Relaxed surfaces of ZrK2P2O8 (P-3)

Miller indices refer to the conventional cell with roughly a = 5.1 Å, c = 9.0 Å. A slab's termination, or an adsorbate's site, needn't be the most stable one. Unless it was free, the lattice is the bulk crystal's, which may come from another functional.

A (0001) slab (4 K, 16 O, 4 P and 2 Zr atoms), relaxed in r2SCAN+rVV10:
26
Lattice="5.1157 0 0 -2.5579 4.4304 0 0 0 31.1305" pbc="T T F"
O 2.558 1.477 7.767
K 0 2.954 7.889
P 2.558 1.477 9.275
O 1.654 0.34 9.82
O 3.994 1.263 9.82
O 2.025 2.827 9.82
Zr 0 0 11.04
O 0.525 1.601 12.263
O -1.434 3.175 12.263
O 0.909 4.085 12.263
P 0 2.954 12.8
K 2.558 1.477 14.218
O 0 2.954 14.311
O 2.558 1.477 16.82
K 0 2.954 16.913
P 2.558 1.477 18.331
O 1.649 0.346 18.867
O 3.992 1.255 18.867
O 2.033 2.829 18.867
Zr 0 0 20.09
O 0.532 1.603 21.311
O -1.436 3.168 21.311
O 0.903 4.09 21.311
P 0 2.954 21.856
K 2.558 1.477 23.242
O 0 2.954 23.363

A (0001) slab (6 K, 24 O, 6 P and 3 Zr atoms), relaxed in r2SCAN+rVV10 with the first 13 atoms held:
39
Lattice="5.1157 0 0 -2.5579 4.4304 0 0 0 40.1668" pbc="T T F"
O 2.558 1.477 16.816
K 0 2.954 16.909
P 2.558 1.477 18.326
O 1.65 0.346 18.862
O 3.991 1.256 18.862
O 2.032 2.828 18.862
Zr 0 0 20.083
O 0.525 1.602 21.305
O -1.433 3.174 21.305
O 0.908 4.084 21.305
P 0 2.954 21.84
K 2.558 1.477 23.257
O 0 2.954 23.351
O 2.558 1.477 7.767
K 0 2.954 7.889
P 2.558 1.477 9.275
O 1.654 0.34 9.82
O 3.994 1.263 9.82
O 2.025 2.827 9.82
Zr 0 0 11.04
O 0.525 1.601 12.263
O -1.434 3.175 12.263
O 0.909 4.085 12.263
P 0 2.954 12.8
K 2.558 1.477 14.218
O 0 2.954 14.311
O 2.558 1.477 25.856
K 0 2.954 25.949
P 2.558 1.477 27.367
O 1.649 0.346 27.904
O 3.992 1.255 27.904
O 2.033 2.829 27.904
Zr 0 0 29.126
O 0.532 1.603 30.347
O -1.436 3.168 30.347
O 0.903 4.09 30.347
P 0 2.954 30.892
K 2.558 1.477 32.278
O 0 2.954 32.399
